Relaxed crystal structures

Rb2OsO5 (I4mm), relaxed in r2SCAN:
{"group": "I4mm", "cell": {"a": 6.488, "c": 7.684}, "sites": [["Rb", "4b", 0, 0.5, 0], ["Os", "2a", 0, 0, 0.2198], ["O", "2a", 0, 0, -0.0051], ["O", "8c", 0.1897, 0.1897, 0.2792]]}

MgNi2O3(O2) (Cmcm), relaxed in r2SCAN:
{"group": "Cmcm", "cell": {"a": 3.746, "b": 10.529, "c": 10.33}, "sites": [["Mg", "4c", 0, 0.0932, 0.25], ["Ni", "8f", 0, 0.2568, 0.5981], ["O", "4c", 0, 0.6466, 0.25], ["O", "8f", 0, 0.0928, 0.6826], ["O", "8f", 0, 0.2045, 0.078]]}

Fe2TiO5 (Cmc21), relaxed in r2SCAN:
{"group": "Cmc2_1", "cell": {"a": 3.71, "b": 9.76, "c": 9.99}, "sites": [["Fe", "4a", 0, 0.1373, 0], ["Fe", "4a", 0, 0.1882, 0.319], ["Ti", "4a", 0, 0.133, 0.6296], ["O", "4a", 0, 0.0463, 0.1827], ["O", "4a", 0, 0.0492, 0.452], ["O", "4a", 0, 0.2371, 0.8113], ["O", "4a", 0, 0.305, 0.497], ["O", "4a", 0, 0.3168, 0.1395]]}

Cs2OsO5 (Fmm2), relaxed in r2SCAN:
{"group": "Fmm2", "cell": {"a": 8.833, "b": 10.187, "c": 8.607}, "sites": [["Cs", "8b", 0.25, 0.25, 0], ["Os", "4a", 0, 0, 0.2532], ["O", "4a", 0, 0, 0.4566], ["O", "8c", 0, 0.1782, 0.2434], ["O", "8d", 0.1777, 0, 0.1581]]}
